Relaxed structures from a DFT study of the bcc Mo(110) / 15.5 O atoms per nm² / hcp Ru(0001) junction

They can include metastable forms and reference structures, such as a clean host or a free molecule. Learned potentials proposed many of the starting structures, and made any amorphous part.

One of the parted halves (Mo15O9Ru75), relaxed in r2SCAN with the first 30 atoms held:
99
Lattice="8.1495 0 0 1.4341 11.8579 0 0 0 34" pbc="T T F"
Ru 2.098 1.316 25.055
Ru 4.815 1.316 25.055
Ru 7.531 1.316 25.055
Ru 0.755 3.687 25.055
Ru 3.472 3.687 25.055
Ru 6.188 3.687 25.055
Ru 2.129 6.059 25.055
Ru 4.845 6.059 25.055
Ru 7.562 6.059 25.055
Ru 3.502 8.43 25.055
Ru 6.218 8.43 25.055
Ru 8.935 8.43 25.055
Ru 2.159 10.802 25.055
Ru 4.875 10.802 25.055
Ru 7.592 10.802 25.055
Ru 0.743 2.109 27.176
Ru 3.459 2.109 27.176
Ru 6.176 2.109 27.176
Ru 2.116 4.481 27.176
Ru 4.833 4.481 27.176
Ru 7.549 4.481 27.176
Ru 3.489 6.852 27.176
Ru 6.206 6.852 27.176
Ru 8.922 6.852 27.176
Ru 2.146 9.224 27.176
Ru 4.863 9.224 27.176
Ru 7.579 9.224 27.176
Ru 3.52 11.595 27.176
Ru 6.236 11.595 27.176
Ru 8.953 11.595 27.176
O 0.768 2.107 15.272
O 6.152 2.116 15.272
O 7.57 4.504 15.274
O 3.442 6.798 15.288
O 6.199 6.846 15.271
O 2.155 9.215 15.279
O 7.592 9.218 15.291
O 3.529 11.592 15.269
O 6.241 11.591 15.274
Mo 2.123 1.326 16.495
Mo 4.79 1.328 16.492
Mo 7.533 1.294 16.48
Mo 0.791 3.699 16.506
Mo 6.16 3.705 16.483
Mo 2.123 6.039 16.541
Mo 4.852 6.022 16.496
Mo 7.593 6.066 16.496
Mo 3.532 8.432 16.487
Mo 6.204 8.427 16.497
Mo 8.947 8.408 16.509
Mo 2.153 10.815 16.489
Mo 4.882 10.778 16.496
Mo 7.614 10.812 16.5
Mo 3.474 3.691 16.628
Ru 0.744 2.104 18.631
Ru 6.182 2.112 18.623
Ru 7.551 4.482 18.637
Ru 3.484 6.847 18.635
Ru 6.209 6.854 18.65
Ru 2.156 9.225 18.639
Ru 7.577 9.223 18.649
Ru 3.52 11.587 18.644
Ru 6.241 11.592 18.648
Ru 3.464 2.119 18.687
Ru 2.123 4.481 18.698
Ru 4.83 4.474 18.686
Ru 8.927 6.853 18.694
Ru 4.865 9.224 18.689
Ru 8.957 11.603 18.682
Ru 2.096 1.314 20.828
Ru 4.822 1.316 20.828
Ru 7.531 1.317 20.844
Ru 0.755 3.68 20.83
Ru 6.188 3.68 20.836
Ru 2.132 6.059 20.845
Ru 4.843 6.055 20.833
Ru 7.561 6.056 20.826
Ru 3.501 8.428 20.835
Ru 6.223 8.431 20.83
Ru 8.939 8.434 20.833
Ru 2.159 10.801 20.834
Ru 4.876 10.804 20.832
Ru 7.594 10.801 20.831
Ru 3.474 3.689 20.867
Ru 0.741 2.108 22.941
Ru 3.458 2.105 22.947
Ru 6.177 2.109 22.942
Ru 7.547 4.479 22.94
Ru 3.489 6.853 22.943
Ru 6.207 6.854 22.938
Ru 8.92 6.854 22.943
Ru 2.145 9.224 22.941
Ru 4.863 9.225 22.936
Ru 7.578 9.224 22.941
Ru 3.521 11.595 22.94
Ru 6.235 11.594 22.941
Ru 8.952 11.595 22.94
Ru 2.113 4.48 22.954
Ru 4.834 4.481 22.951

One of the parted halves (Mo56O5), relaxed in r2SCAN with the first 28 atoms held:
61
Lattice="8.1495 0 0 1.4341 11.8579 0 0 0 34" pbc="T T F"
Mo 1.506 0.423 6.5
Mo 4.519 1.27 6.5
Mo 7.532 2.117 6.5
Mo 2.396 2.964 6.5
Mo 5.409 3.811 6.5
Mo 8.422 4.658 6.5
Mo 3.285 5.505 6.5
Mo 6.298 6.352 6.5
Mo 1.162 7.199 6.5
Mo 4.175 8.046 6.5
Mo 7.188 8.893 6.5
Mo 2.051 9.74 6.5
Mo 5.064 10.587 6.5
Mo 8.077 11.434 6.5
Mo 0 0 8.745
Mo 3.013 0.847 8.745
Mo 6.026 1.694 8.745
Mo 0.889 2.541 8.745
Mo 3.902 3.388 8.745
Mo 6.915 4.235 8.745
Mo 1.779 5.082 8.745
Mo 4.792 5.929 8.745
Mo 7.805 6.776 8.745
Mo 2.668 7.623 8.745
Mo 5.681 8.47 8.745
Mo 8.694 9.317 8.745
Mo 3.558 10.164 8.745
Mo 6.571 11.011 8.745
Mo 1.491 0.435 10.996
Mo 4.509 1.271 11.035
Mo 7.53 2.116 10.96
Mo 2.4 2.951 11.032
Mo 5.42 3.813 10.984
Mo 8.436 4.667 11.014
Mo 3.295 5.479 10.976
Mo 6.307 6.353 11
Mo 1.178 7.194 10.977
Mo 4.176 8.047 11.008
Mo 7.177 8.902 10.998
Mo 2.04 9.751 11.025
Mo 5.046 10.612 10.963
Mo 8.064 11.434 11.034
Mo 6.908 4.128 13.101
Mo 2.673 7.53 13.141
Mo 5.699 8.558 13.125
Mo 8.137 0.142 13.187
Mo 3.008 0.728 13.242
Mo 5.973 1.791 13.217
Mo 0.88 2.552 13.248
Mo 3.898 3.512 13.237
Mo 1.725 5.154 13.184
Mo 4.798 5.929 13.22
Mo 7.803 6.787 13.218
Mo 8.745 9.26 13.232
Mo 3.577 10.171 13.212
Mo 6.603 10.958 13.272
O 4.656 0.799 14.397
O 2.262 3.503 14.391
O 6.138 6.915 14.354
O 2.31 9.117 14.36
O 8.327 10.895 14.364

One of the parted halves (Mo15O10Ru75), relaxed in r2SCAN with the first 30 atoms held:
100
Lattice="8.1495 0 0 1.4341 11.8579 0 0 0 34" pbc="T T F"
Ru 2.098 1.316 25.055
Ru 4.815 1.316 25.055
Ru 7.531 1.316 25.055
Ru 0.755 3.687 25.055
Ru 3.472 3.687 25.055
Ru 6.188 3.687 25.055
Ru 2.129 6.059 25.055
Ru 4.845 6.059 25.055
Ru 7.562 6.059 25.055
Ru 3.502 8.43 25.055
Ru 6.218 8.43 25.055
Ru 8.935 8.43 25.055
Ru 2.159 10.802 25.055
Ru 4.875 10.802 25.055
Ru 7.592 10.802 25.055
Ru 0.743 2.109 27.176
Ru 3.459 2.109 27.176
Ru 6.176 2.109 27.176
Ru 2.116 4.481 27.176
Ru 4.833 4.481 27.176
Ru 7.549 4.481 27.176
Ru 3.489 6.852 27.176
Ru 6.206 6.852 27.176
Ru 8.922 6.852 27.176
Ru 2.146 9.224 27.176
Ru 4.863 9.224 27.176
Ru 7.579 9.224 27.176
Ru 3.52 11.595 27.176
Ru 6.236 11.595 27.176
Ru 8.953 11.595 27.176
O 0.729 2.129 15.27
O 6.186 2.137 15.268
O 3.458 2.229 15.261
O 7.566 4.508 15.289
O 3.438 6.788 15.289
O 6.198 6.843 15.27
O 2.153 9.191 15.276
O 7.589 9.197 15.286
O 3.503 11.545 15.251
O 6.257 11.543 15.257
Mo 2.098 1.308 16.472
Mo 4.815 1.312 16.473
Mo 7.533 1.294 16.491
Mo 0.781 3.701 16.515
Mo 3.466 3.694 16.545
Mo 6.164 3.703 16.496
Mo 2.123 6.034 16.548
Mo 4.85 6.025 16.497
Mo 7.588 6.071 16.502
Mo 3.528 8.423 16.489
Mo 6.2 8.425 16.495
Mo 8.944 8.402 16.506
Mo 2.147 10.8 16.488
Mo 4.879 10.777 16.478
Mo 7.614 10.798 16.498
Ru 0.739 2.106 18.636
Ru 3.462 2.121 18.642
Ru 6.184 2.115 18.63
Ru 7.547 4.477 18.638
Ru 3.483 6.846 18.64
Ru 2.154 9.223 18.643
Ru 7.574 9.22 18.65
Ru 3.518 11.58 18.638
Ru 6.239 11.583 18.642
Ru 2.119 4.482 18.708
Ru 4.829 4.477 18.689
Ru 8.926 6.85 18.698
Ru 6.206 6.854 18.653
Ru 4.863 9.229 18.684
Ru 8.955 11.595 18.697
Ru 2.1 1.312 20.819
Ru 4.817 1.313 20.819
Ru 7.531 1.32 20.842
Ru 0.752 3.682 20.838
Ru 6.189 3.682 20.844
Ru 2.131 6.059 20.846
Ru 4.844 6.057 20.83
Ru 7.559 6.053 20.829
Ru 3.501 8.429 20.834
Ru 6.22 8.433 20.831
Ru 8.938 8.433 20.833
Ru 2.161 10.801 20.828
Ru 4.875 10.806 20.836
Ru 7.589 10.801 20.827
Ru 3.473 3.686 20.855
Ru 0.741 2.108 22.937
Ru 3.457 2.106 22.938
Ru 6.175 2.109 22.938
Ru 4.832 4.48 22.949
Ru 7.547 4.48 22.943
Ru 3.489 6.854 22.943
Ru 6.205 6.854 22.94
Ru 8.921 6.854 22.943
Ru 2.145 9.225 22.94
Ru 4.862 9.225 22.937
Ru 7.578 9.224 22.94
Ru 3.52 11.596 22.939
Ru 6.234 11.595 22.94
Ru 8.951 11.595 22.941
Ru 2.115 4.479 22.953

One of the parted halves (Mo56O4), relaxed in r2SCAN with the first 28 atoms held:
60
Lattice="8.1495 0 0 1.4341 11.8579 0 0 0 34" pbc="T T F"
Mo 1.506 0.423 6.5
Mo 4.519 1.27 6.5
Mo 7.532 2.117 6.5
Mo 2.396 2.964 6.5
Mo 5.409 3.811 6.5
Mo 8.422 4.658 6.5
Mo 3.285 5.505 6.5
Mo 6.298 6.352 6.5
Mo 1.162 7.199 6.5
Mo 4.175 8.046 6.5
Mo 7.188 8.893 6.5
Mo 2.051 9.74 6.5
Mo 5.064 10.587 6.5
Mo 8.077 11.434 6.5
Mo 0 0 8.745
Mo 3.013 0.847 8.745
Mo 6.026 1.694 8.745
Mo 0.889 2.541 8.745
Mo 3.902 3.388 8.745
Mo 6.915 4.235 8.745
Mo 1.779 5.082 8.745
Mo 4.792 5.929 8.745
Mo 7.805 6.776 8.745
Mo 2.668 7.623 8.745
Mo 5.681 8.47 8.745
Mo 8.694 9.317 8.745
Mo 3.558 10.164 8.745
Mo 6.571 11.011 8.745
Mo 7.532 2.116 10.948
Mo 1.491 0.429 10.999
Mo 4.51 1.282 11.028
Mo 2.404 2.952 11.029
Mo 5.423 3.804 10.999
Mo 8.432 4.662 11.018
Mo 3.293 5.481 10.981
Mo 6.305 6.351 11.006
Mo 1.172 7.198 10.986
Mo 4.174 8.046 11.012
Mo 7.176 8.893 10.987
Mo 2.042 9.741 11.006
Mo 5.054 10.61 10.981
Mo 8.065 11.43 11.017
Mo 8.152 0.137 13.099
Mo 6.909 4.096 13.098
Mo 2.654 7.534 13.147
Mo 5.693 8.557 13.147
Mo 3.003 0.722 13.23
Mo 6.017 1.689 13.247
Mo 0.896 2.543 13.249
Mo 3.908 3.51 13.232
Mo 1.732 5.151 13.18
Mo 4.79 5.927 13.222
Mo 7.787 6.781 13.212
Mo 8.707 9.312 13.211
Mo 3.556 10.163 13.221
Mo 6.615 10.941 13.182
O 4.65 0.719 14.387
O 2.261 3.518 14.388
O 6.128 6.925 14.361
O 2.218 9.168 14.359

One of the parted halves (Mo15O11Ru75), relaxed in r2SCAN with the first 30 atoms held:
101
Lattice="8.1495 0 0 1.4341 11.8579 0 0 0 34" pbc="T T F"
Ru 2.098 1.316 25.055
Ru 4.815 1.316 25.055
Ru 7.531 1.316 25.055
Ru 0.755 3.687 25.055
Ru 3.472 3.687 25.055
Ru 6.188 3.687 25.055
Ru 2.129 6.059 25.055
Ru 4.845 6.059 25.055
Ru 7.562 6.059 25.055
Ru 3.502 8.43 25.055
Ru 6.218 8.43 25.055
Ru 8.935 8.43 25.055
Ru 2.159 10.802 25.055
Ru 4.875 10.802 25.055
Ru 7.592 10.802 25.055
Ru 0.743 2.109 27.176
Ru 3.459 2.109 27.176
Ru 6.176 2.109 27.176
Ru 2.116 4.481 27.176
Ru 4.833 4.481 27.176
Ru 7.549 4.481 27.176
Ru 3.489 6.852 27.176
Ru 6.206 6.852 27.176
Ru 8.922 6.852 27.176
Ru 2.146 9.224 27.176
Ru 4.863 9.224 27.176
Ru 7.579 9.224 27.176
Ru 3.52 11.595 27.176
Ru 6.236 11.595 27.176
Ru 8.953 11.595 27.176
O 7.498 4.46 15.244
O 8.935 6.853 15.219
O 0.756 2.047 15.262
O 6.135 2.095 15.283
O 2.22 4.399 15.275
O 3.543 6.864 15.267
O 6.157 6.873 15.272
O 2.186 9.266 15.269
O 7.546 9.268 15.273
O 3.537 11.589 15.284
O 6.224 11.591 15.282
Mo 2.111 1.311 16.505
Mo 4.79 1.314 16.511
Mo 7.53 1.3 16.486
Mo 0.757 3.682 16.468
Mo 6.166 3.697 16.501
Mo 2.128 6.049 16.46
Mo 4.85 6.033 16.512
Mo 7.572 6.055 16.463
Mo 3.517 8.429 16.486
Mo 6.207 8.436 16.488
Mo 8.94 8.433 16.474
Mo 2.148 10.814 16.505
Mo 4.879 10.775 16.504
Mo 7.608 10.819 16.507
Mo 3.488 3.668 16.567
Ru 0.743 2.103 18.639
Ru 6.179 2.106 18.643
Ru 2.127 4.469 18.647
Ru 7.545 4.476 18.646
Ru 3.493 6.847 18.64
Ru 6.208 6.856 18.647
Ru 8.926 6.855 18.638
Ru 2.154 9.227 18.648
Ru 7.575 9.224 18.648
Ru 3.457 2.108 18.708
Ru 4.83 4.472 18.716
Ru 4.86 9.214 18.687
Ru 3.517 11.589 18.655
Ru 6.237 11.588 18.661
Ru 8.954 11.607 18.694
Ru 2.091 1.313 20.839
Ru 4.82 1.313 20.831
Ru 7.532 1.317 20.844
Ru 0.755 3.682 20.826
Ru 6.192 3.681 20.831
Ru 2.129 6.056 20.824
Ru 4.844 6.062 20.833
Ru 7.564 6.058 20.821
Ru 3.499 8.426 20.846
Ru 6.22 8.428 20.841
Ru 8.936 8.428 20.824
Ru 2.16 10.798 20.836
Ru 4.873 10.798 20.839
Ru 7.591 10.796 20.835
Ru 3.468 3.689 20.854
Ru 0.74 2.11 22.942
Ru 3.458 2.107 22.945
Ru 6.176 2.109 22.943
Ru 2.112 4.482 22.941
Ru 4.834 4.482 22.947
Ru 7.549 4.481 22.936
Ru 3.486 6.851 22.939
Ru 6.209 6.852 22.938
Ru 8.921 6.852 22.932
Ru 2.143 9.221 22.943
Ru 4.862 9.222 22.942
Ru 7.58 9.221 22.941
Ru 3.519 11.594 22.943
Ru 6.236 11.594 22.942
Ru 8.952 11.594 22.942

One of the parted halves (Mo71O14), relaxed in r2SCAN with the first 28 atoms held:
85
Lattice="8.1495 0 0 1.4341 11.8579 0 0 0 34" pbc="T T F"
Mo 1.506 0.423 6.5
Mo 4.519 1.27 6.5
Mo 7.532 2.117 6.5
Mo 2.396 2.964 6.5
Mo 5.409 3.811 6.5
Mo 8.422 4.658 6.5
Mo 3.285 5.505 6.5
Mo 6.298 6.352 6.5
Mo 1.162 7.199 6.5
Mo 4.175 8.046 6.5
Mo 7.188 8.893 6.5
Mo 2.051 9.74 6.5
Mo 5.064 10.587 6.5
Mo 8.077 11.434 6.5
Mo 0 0 8.745
Mo 3.013 0.847 8.745
Mo 6.026 1.694 8.745
Mo 0.889 2.541 8.745
Mo 3.902 3.388 8.745
Mo 6.915 4.235 8.745
Mo 1.779 5.082 8.745
Mo 4.792 5.929 8.745
Mo 7.805 6.776 8.745
Mo 2.668 7.623 8.745
Mo 5.681 8.47 8.745
Mo 8.694 9.317 8.745
Mo 3.558 10.164 8.745
Mo 6.571 11.011 8.745
Mo 1.506 0.419 10.984
Mo 4.517 1.264 10.98
Mo 7.529 2.116 10.988
Mo 2.395 2.961 10.986
Mo 5.409 3.805 10.981
Mo 8.425 4.66 10.978
Mo 3.288 5.508 10.977
Mo 6.304 6.349 10.98
Mo 1.165 7.201 10.987
Mo 4.178 8.048 10.982
Mo 7.194 8.894 10.989
Mo 2.054 9.739 10.991
Mo 5.064 10.585 10.986
Mo 8.078 11.432 10.992
Mo 3.025 0.81 13.242
Mo 0.892 2.504 13.234
Mo 3.91 3.353 13.227
Mo 6.907 4.203 13.237
Mo 1.785 5.048 13.222
Mo 4.808 5.909 13.217
Mo 5.695 8.437 13.243
Mo 3.569 10.129 13.25
Mo 6.039 1.659 13.263
Mo 7.83 6.74 13.253
Mo 2.673 7.582 13.254
Mo 8.71 9.269 13.267
Mo 6.583 10.983 13.255
Mo 1.444 11.822 13.254
Mo 8.411 4.533 15.441
Mo 3.373 5.408 15.436
Mo 1.536 0.319 15.524
Mo 4.542 1.176 15.539
Mo 7.542 1.981 15.524
Mo 2.434 2.84 15.455
Mo 5.462 3.694 15.502
Mo 6.331 6.241 15.501
Mo 4.228 7.942 15.509
Mo 7.232 8.76 15.509
Mo 2.105 9.607 15.505
Mo 5.113 10.473 15.506
Mo 8.121 11.309 15.522
Mo 1.226 7 15.611
O 8.016 0.482 16.705
O 2.872 1.342 16.687
O 5.888 2.182 16.707
O 6.792 4.703 16.678
O 4.661 6.393 16.677
O 7.694 7.211 16.692
O 2.547 8.056 16.691
O 5.569 8.941 16.687
O 8.576 9.763 16.675
O 3.427 10.635 16.68
O 6.45 11.486 16.69
O 0.822 3.182 16.892
O 3.603 3.976 16.899
Mo 1.899 4.68 17.641
O 1.592 5.774 18.86

One of the parted halves (ORu75), relaxed in r2SCAN with the first 30 atoms held:
76
Lattice="8.1495 0 0 1.4341 11.8579 0 0 0 34" pbc="T T F"
Ru 2.098 1.316 25.055
Ru 4.815 1.316 25.055
Ru 7.531 1.316 25.055
Ru 0.755 3.687 25.055
Ru 3.472 3.687 25.055
Ru 6.188 3.687 25.055
Ru 2.129 6.059 25.055
Ru 4.845 6.059 25.055
Ru 7.562 6.059 25.055
Ru 3.502 8.43 25.055
Ru 6.218 8.43 25.055
Ru 8.935 8.43 25.055
Ru 2.159 10.802 25.055
Ru 4.875 10.802 25.055
Ru 7.592 10.802 25.055
Ru 0.743 2.109 27.176
Ru 3.459 2.109 27.176
Ru 6.176 2.109 27.176
Ru 2.116 4.481 27.176
Ru 4.833 4.481 27.176
Ru 7.549 4.481 27.176
Ru 3.489 6.852 27.176
Ru 6.206 6.852 27.176
Ru 8.922 6.852 27.176
Ru 2.146 9.224 27.176
Ru 4.863 9.224 27.176
Ru 7.579 9.224 27.176
Ru 3.52 11.595 27.176
Ru 6.236 11.595 27.176
Ru 8.953 11.595 27.176
O 2.095 1.312 17.633
Ru 6.173 2.099 18.747
Ru 0.656 2.166 18.696
Ru 3.541 2.168 18.691
Ru 4.812 4.465 18.749
Ru 3.513 11.487 18.693
Ru 7.566 4.477 18.753
Ru 2.118 4.575 18.765
Ru 3.495 6.844 18.759
Ru 8.903 6.828 18.757
Ru 6.208 6.869 18.76
Ru 7.569 9.213 18.757
Ru 2.156 9.251 18.751
Ru 4.863 9.252 18.752
Ru 6.291 11.558 18.771
Ru 8.894 11.563 18.772
Ru 2.097 1.317 20.848
Ru 4.802 1.326 20.78
Ru 7.544 1.325 20.78
Ru 0.755 3.676 20.777
Ru 3.472 3.674 20.778
Ru 6.187 3.685 20.802
Ru 2.129 6.07 20.801
Ru 4.848 6.059 20.792
Ru 7.557 6.064 20.795
Ru 3.501 8.431 20.797
Ru 6.219 8.429 20.799
Ru 8.935 8.427 20.797
Ru 2.166 10.804 20.782
Ru 4.866 10.808 20.784
Ru 7.589 10.791 20.803
Ru 0.742 2.11 22.937
Ru 3.458 2.11 22.935
Ru 6.175 2.106 22.924
Ru 2.115 4.485 22.946
Ru 4.829 4.478 22.928
Ru 7.55 4.478 22.928
Ru 3.49 6.854 22.935
Ru 6.203 6.851 22.934
Ru 8.922 6.853 22.935
Ru 2.146 9.229 22.931
Ru 4.861 9.231 22.929
Ru 7.578 9.224 22.937
Ru 3.519 11.597 22.934
Ru 6.238 11.597 22.949
Ru 8.949 11.597 22.948

One of the parted halves (Mo71O13), relaxed in r2SCAN with the first 28 atoms held:
84
Lattice="8.1495 0 0 1.4341 11.8579 0 0 0 34" pbc="T T F"
Mo 1.506 0.423 6.5
Mo 4.519 1.27 6.5
Mo 7.532 2.117 6.5
Mo 2.396 2.964 6.5
Mo 5.409 3.811 6.5
Mo 8.422 4.658 6.5
Mo 3.285 5.505 6.5
Mo 6.298 6.352 6.5
Mo 1.162 7.199 6.5
Mo 4.175 8.046 6.5
Mo 7.188 8.893 6.5
Mo 2.051 9.74 6.5
Mo 5.064 10.587 6.5
Mo 8.077 11.434 6.5
Mo 0 0 8.745
Mo 3.013 0.847 8.745
Mo 6.026 1.694 8.745
Mo 0.889 2.541 8.745
Mo 3.902 3.388 8.745
Mo 6.915 4.235 8.745
Mo 1.779 5.082 8.745
Mo 4.792 5.929 8.745
Mo 7.805 6.776 8.745
Mo 2.668 7.623 8.745
Mo 5.681 8.47 8.745
Mo 8.694 9.317 8.745
Mo 3.558 10.164 8.745
Mo 6.571 11.011 8.745
Mo 1.504 0.415 10.991
Mo 4.513 1.259 10.977
Mo 7.526 2.112 10.989
Mo 2.391 2.961 10.992
Mo 5.405 3.8 10.979
Mo 8.416 4.66 10.978
Mo 3.288 5.512 10.978
Mo 6.305 6.356 10.979
Mo 1.172 7.2 10.986
Mo 4.181 8.054 10.98
Mo 7.198 8.894 10.995
Mo 2.054 9.744 10.99
Mo 5.063 10.588 10.991
Mo 8.075 11.434 10.996
Mo 0.894 2.506 13.242
Mo 3.912 3.344 13.204
Mo 6.91 4.205 13.219
Mo 1.785 5.053 13.227
Mo 4.809 5.914 13.189
Mo 2.663 7.604 13.24
Mo 5.684 8.45 13.236
Mo 3.022 0.813 13.257
Mo 6.038 1.666 13.271
Mo 7.818 6.746 13.265
Mo 8.705 9.278 13.272
Mo 3.571 10.119 13.273
Mo 6.579 10.989 13.262
Mo 1.445 11.824 13.261
Mo 3.338 5.433 15.291
Mo 8.395 4.547 15.441
Mo 6.363 6.28 15.423
Mo 1.533 0.333 15.537
Mo 4.533 1.197 15.546
Mo 7.507 2.001 15.508
Mo 2.409 2.857 15.465
Mo 5.419 3.783 15.51
Mo 4.232 7.905 15.536
Mo 7.241 8.784 15.516
Mo 2.101 9.611 15.513
Mo 5.137 10.474 15.522
Mo 8.122 11.322 15.532
Mo 1.25 7.007 15.645
O 8.012 0.519 16.705
O 2.865 1.373 16.698
O 5.869 2.235 16.692
O 6.753 4.779 16.664
O 7.678 7.214 16.677
O 2.591 8.056 16.713
O 5.553 8.883 16.698
O 8.59 9.779 16.693
O 3.437 10.633 16.675
O 6.441 11.505 16.706
O 0.865 3.279 16.927
O 3.655 4.12 16.857
Mo 1.949 4.792 17.603
O 1.624 5.775 18.913

One of the parted halves (O2Ru75), relaxed in r2SCAN with the first 30 atoms held:
77
Lattice="8.1495 0 0 1.4341 11.8579 0 0 0 34" pbc="T T F"
Ru 2.098 1.316 25.055
Ru 4.815 1.316 25.055
Ru 7.531 1.316 25.055
Ru 0.755 3.687 25.055
Ru 3.472 3.687 25.055
Ru 6.188 3.687 25.055
Ru 2.129 6.059 25.055
Ru 4.845 6.059 25.055
Ru 7.562 6.059 25.055
Ru 3.502 8.43 25.055
Ru 6.218 8.43 25.055
Ru 8.935 8.43 25.055
Ru 2.159 10.802 25.055
Ru 4.875 10.802 25.055
Ru 7.592 10.802 25.055
Ru 0.743 2.109 27.176
Ru 3.459 2.109 27.176
Ru 6.176 2.109 27.176
Ru 2.116 4.481 27.176
Ru 4.833 4.481 27.176
Ru 7.549 4.481 27.176
Ru 3.489 6.852 27.176
Ru 6.206 6.852 27.176
Ru 8.922 6.852 27.176
Ru 2.146 9.224 27.176
Ru 4.863 9.224 27.176
Ru 7.579 9.224 27.176
Ru 3.52 11.595 27.176
Ru 6.236 11.595 27.176
Ru 8.953 11.595 27.176
O 4.799 1.299 17.618
O 7.546 6.06 17.628
Ru 0.738 2.134 18.747
Ru 3.366 2.15 18.698
Ru 6.244 2.16 18.694
Ru 7.54 4.374 18.692
Ru 3.47 6.825 18.745
Ru 0.841 6.907 18.693
Ru 6.114 6.918 18.699
Ru 2.116 9.202 18.75
Ru 4.888 9.234 18.75
Ru 6.22 11.489 18.69
Ru 2.175 4.44 18.767
Ru 4.778 4.528 18.779
Ru 7.58 9.32 18.765
Ru 3.461 11.575 18.773
Ru 9.011 11.551 18.769
Ru 2.107 1.321 20.786
Ru 7.52 1.325 20.784
Ru 0.744 3.69 20.794
Ru 3.47 3.66 20.783
Ru 6.197 3.676 20.76
Ru 2.114 6.073 20.781
Ru 4.856 6.082 20.785
Ru 7.558 6.062 20.845
Ru 3.497 8.425 20.804
Ru 6.215 8.42 20.786
Ru 8.936 8.413 20.782
Ru 2.158 10.792 20.803
Ru 4.878 10.813 20.783
Ru 7.581 10.82 20.789
Ru 4.811 1.313 20.853
Ru 0.74 2.113 22.922
Ru 3.457 2.111 22.942
Ru 6.174 2.115 22.933
Ru 2.12 4.478 22.943
Ru 7.544 4.478 22.929
Ru 3.489 6.849 22.925
Ru 8.917 6.85 22.934
Ru 6.205 6.854 22.938
Ru 2.141 9.22 22.932
Ru 4.863 9.227 22.925
Ru 7.578 9.233 22.942
Ru 6.235 11.596 22.937
Ru 8.954 11.596 22.949
Ru 4.829 4.484 22.958
Ru 3.513 11.595 22.951

One of the parted halves (Mo71O15), relaxed in r2SCAN with the first 28 atoms held:
86
Lattice="8.1495 0 0 1.4341 11.8579 0 0 0 34" pbc="T T F"
Mo 1.506 0.423 6.5
Mo 4.519 1.27 6.5
Mo 7.532 2.117 6.5
Mo 2.396 2.964 6.5
Mo 5.409 3.811 6.5
Mo 8.422 4.658 6.5
Mo 3.285 5.505 6.5
Mo 6.298 6.352 6.5
Mo 1.162 7.199 6.5
Mo 4.175 8.046 6.5
Mo 7.188 8.893 6.5
Mo 2.051 9.74 6.5
Mo 5.064 10.587 6.5
Mo 8.077 11.434 6.5
Mo 0 0 8.745
Mo 3.013 0.847 8.745
Mo 6.026 1.694 8.745
Mo 0.889 2.541 8.745
Mo 3.902 3.388 8.745
Mo 6.915 4.235 8.745
Mo 1.779 5.082 8.745
Mo 4.792 5.929 8.745
Mo 7.805 6.776 8.745
Mo 2.668 7.623 8.745
Mo 5.681 8.47 8.745
Mo 8.694 9.317 8.745
Mo 3.558 10.164 8.745
Mo 6.571 11.011 8.745
Mo 1.51 0.417 10.986
Mo 4.517 1.267 10.993
Mo 7.528 2.115 10.993
Mo 2.395 2.958 10.994
Mo 5.409 3.808 10.982
Mo 8.427 4.661 10.969
Mo 3.295 5.503 10.988
Mo 6.307 6.353 10.975
Mo 1.161 7.198 10.994
Mo 4.175 8.052 10.979
Mo 7.191 8.899 10.99
Mo 2.056 9.743 10.985
Mo 5.068 10.593 10.99
Mo 8.081 11.436 10.989
Mo 0.888 2.502 13.227
Mo 6.89 4.237 13.207
Mo 1.763 5.046 13.216
Mo 4.808 5.93 13.223
Mo 2.682 7.589 13.224
Mo 5.711 8.426 13.241
Mo 8.723 9.28 13.245
Mo 3.594 10.13 13.249
Mo 3.03 0.801 13.273
Mo 6.031 1.655 13.262
Mo 3.908 3.352 13.256
Mo 7.8 6.754 13.271
Mo 6.583 10.977 13.264
Mo 1.447 11.823 13.257
Mo 5.442 3.778 15.425
Mo 8.366 4.624 15.358
Mo 3.326 5.4 15.41
Mo 1.542 0.302 15.532
Mo 4.554 1.201 15.541
Mo 7.548 2.048 15.507
Mo 2.373 2.848 15.459
Mo 1.265 7.005 15.548
Mo 4.178 7.88 15.475
Mo 7.375 8.769 15.5
Mo 2.165 9.611 15.492
Mo 5.158 10.404 15.533
Mo 8.127 11.32 15.51
O 6.692 5.048 16.604
O 8.018 0.528 16.677
O 2.863 1.352 16.676
O 5.873 2.29 16.663
O 2.561 8.077 16.689
O 5.692 8.604 16.715
O 8.657 9.815 16.672
O 3.493 10.625 16.693
O 6.452 11.48 16.69
O 4.45 6.378 16.821
O 0.69 3.247 16.871
O 3.464 3.994 16.908
O 7.906 7.343 16.883
Mo 6.22 6.673 17.492
Mo 1.764 4.735 17.603
O 1.432 5.771 18.87
O 6.231 6.423 19.139
